Relaxed structures: P6/mmm LaGa2(10-11) on Fd-3m C(110)

3 cells of LaGa2(10-11) on 8 of C(110), with [11-2-3] along [1-1-1]; the film is strained by +0.2% and −4.1% in the plane and +1.6% along its normal. The learned potential PET-MAD placed the film on the substrate, for up to three pairs of terminations. DFT then relaxed up to 6 Å on each side of the interface, with the rest of the substrate held and the rest of the film rigid, and the same atoms of each slab alone.

The strained slab of P6/mmm LaGa2(10-11) alone (30 Ga and 15 La atoms), relaxed in r2SCAN+rVV10:
45
Lattice="5.0329 3.5588 0 -5.0329 10.6764 0 0 0 25.6" pbc="T T F"
Ga 2.179 4.834 6.718
Ga -1.176 7.207 6.719
Ga 0.501 13.138 6.719
La 0.133 1.94 6.998
La 1.81 7.871 6.998
La -1.545 10.243 6.997
Ga 3.265 2.812 7.559
Ga -0.09 5.184 7.559
Ga -3.445 7.557 7.559
Ga -1.103 3.758 9.347
Ga 0.575 9.689 9.347
Ga -2.781 12.062 9.347
La 2.053 4.659 9.964
La -1.303 7.031 9.965
La 0.375 12.962 9.964
Ga 0.178 2.011 10.44
Ga 1.855 7.942 10.44
Ga -1.501 10.314 10.44
Ga 4.288 4.27 12.313
Ga 0.932 6.642 12.313
Ga -2.423 9.015 12.313
La -0.979 3.94 12.808
La 0.699 9.871 12.808
La -2.656 12.244 12.808
Ga 2.143 4.796 13.303
Ga -1.212 7.169 13.303
Ga 0.466 13.1 13.303
Ga 1.229 3.505 15.201
Ga -2.126 5.878 15.201
Ga -0.448 11.809 15.201
La 4.372 4.38 15.587
La 1.016 6.753 15.587
La -2.339 9.126 15.587
Ga -0.895 4.061 16.246
Ga 0.783 9.992 16.246
Ga -2.572 12.365 16.246
Ga 3.138 6.194 18.077
Ga -0.218 8.566 18.077
Ga -3.573 10.939 18.077
La 1.214 3.476 18.55
La -2.141 5.849 18.55
La -0.464 11.78 18.55
Ga 4.188 4.121 18.807
Ga 0.833 6.494 18.807
Ga -2.522 8.866 18.807
